Relaxed structures: Zn0.5625Cd0.4375Se/Zn0.8125Mg0.1875S0.5Se0.375Te0.125 on Zn0.75Cd0.25Se(001)

Each layer is strained to the substrate's lattice, and an alloy is one quasirandom cell.

Bulk Zn0.8125Mg0.1875S0.5Se0.375Te0.125, strained in its (001) plane (3 Mg, 8 S, 6 Se, 2 Te and 13 Zn atoms), relaxed in r2SCAN+rVV10:
32
Lattice="8.1515 0 0 0 8.1515 0 0 0 10.8414" pbc="T T T"
Zn 0.143 4.094 0.579
Zn 3.914 4.152 0.633
Zn 0.015 8.134 0.703
Mg 4.099 8.068 0.769
S 2.005 4.097 1.985
Te 6.134 4.101 2.006
S 1.965 8.133 2.035
S 6.217 8.127 2.056
Zn 2.006 2.064 3.223
Zn 1.952 6.09 3.279
Zn 6.158 1.898 3.394
Zn 6.229 6.251 3.452
Se 4.03 2.086 4.643
Se 4.042 6.085 4.621
Se 0.063 2.025 4.738
S 0.062 6.126 4.706
Zn 0.012 4.163 6.032
Zn 0.137 8.061 6.043
Zn 4.092 4.103 6.068
Mg 3.85 8.148 6.069
Se 2.029 4.153 7.427
Se 6.147 4.096 7.472
S 1.938 8.06 7.518
Te 6.158 8.138 7.521
Mg 1.931 1.983 8.789
Zn 2.012 6.146 8.87
Zn 6.202 2.141 8.972
Zn 6.135 6.015 9.014
Se 4.071 2.068 10.2
S 0.051 6.126 10.216
S 4.024 6.076 10.154
S 8.147 2.024 10.275

A superlattice of the two layers (11 Cd, 4 Mg, 12 S, 33 Se, 3 Te and 33 Zn atoms), relaxed in r2SCAN:
96
Lattice="8.1515 0 0 0 8.1515 0 0 0 34.1456" pbc="T T T"
Zn 0.036 4.117 0.648
Cd 4.055 4.064 0.65
Zn 0.061 8.116 0.638
Zn 4.015 0.017 0.657
Se 6.116 0.002 1.926
Se 2.035 0.081 2.091
Se 6.231 4.104 2.102
Se 1.936 3.983 2.208
Zn 2.012 1.984 3.631
Cd 6.131 1.986 3.65
Cd 2.032 6.152 3.69
Cd 6.127 6.2 3.676
Se 3.954 1.933 5.136
Se 0.119 1.921 5.172
Se -0.001 6.221 5.335
Se 4.083 6.222 5.317
Zn 0.039 0.047 6.742
Zn 4.029 0.057 6.735
Cd 0.051 4.019 6.744
Cd 4.029 4.019 6.737
Se 6.119 0.134 8.062
Se 2.025 0.017 8.197
Se 6.115 3.969 8.31
Se 2.042 4.085 8.444
Zn 2.023 1.98 9.695
Zn 6.142 1.973 9.68
Zn 2.02 6.196 9.696
Cd 6.15 6.201 9.679
Se 4.086 1.909 11.016
Se 0.002 2.007 11.107
Se 3.972 6.242 11.144
Se 0.12 6.134 11.239
Zn 0.047 4.027 12.536
Zn 0.024 0.038 12.582
Zn 4.056 0.045 12.583
Cd 4.036 4.033 12.552
Se 6.114 0.015 13.916
Se 2.042 0.141 13.988
Se 6.234 4.071 13.974
Se 1.922 3.948 14.107
Cd 2.015 6.165 15.506
Zn 2.012 1.993 15.584
Cd 6.127 2.032 15.617
Cd 6.15 6.131 15.585
Se 0.123 1.971 17.141
Se 3.942 2.049 17.085
Se 4.049 6.108 17.158
Se 0.041 6.169 17.233
Zn 0.166 4.048 18.447
Zn 3.908 4.068 18.474
Zn 0.038 0.02 18.66
Mg 4.063 0.016 18.662
S 6.193 0.004 19.947
Te 6.133 4.044 19.853
S 2.018 4.076 19.872
S 1.98 8.15 19.984
Zn 2.007 2.074 21.158
Zn 1.961 6.077 21.174
Zn 6.152 1.897 21.32
Zn 6.214 6.226 21.284
Se 4.054 6.065 22.503
Se 4.031 2.079 22.568
S 0.044 6.117 22.571
Se 0.056 2.024 22.651
Zn 0.003 4.168 23.922
Zn 0.134 8.045 23.933
Zn 4.091 4.101 23.971
Mg 3.865 8.119 23.956
Se 2.024 4.149 25.316
Se 6.142 4.096 25.365
S 1.946 8.06 25.401
Te 6.159 8.135 25.419
Mg 1.942 1.983 26.686
Zn 2.011 6.144 26.754
Zn 6.197 2.145 26.864
Zn 6.127 6.009 26.904
S 4.015 6.075 28.045
Se 4.07 2.069 28.106
S 0.048 6.107 28.092
S 8.149 2.039 28.158
Zn 0.144 4.096 29.337
Zn 3.894 4.159 29.379
Zn 0.003 8.126 29.386
Mg 4.087 8.059 29.502
Te 6.118 4.118 30.75
S 1.935 8.122 30.718
S 6.23 8.102 30.748
S 2.002 4.105 30.76
Zn 1.992 2.015 31.933
Zn 1.924 6.14 32.033
Zn 6.168 1.879 32.063
Zn 6.252 6.261 32.207
Se 4.044 1.915 33.288
Se 4.034 6.24 33.333
Se 0.044 2.034 33.439
S 0.069 6.129 33.502
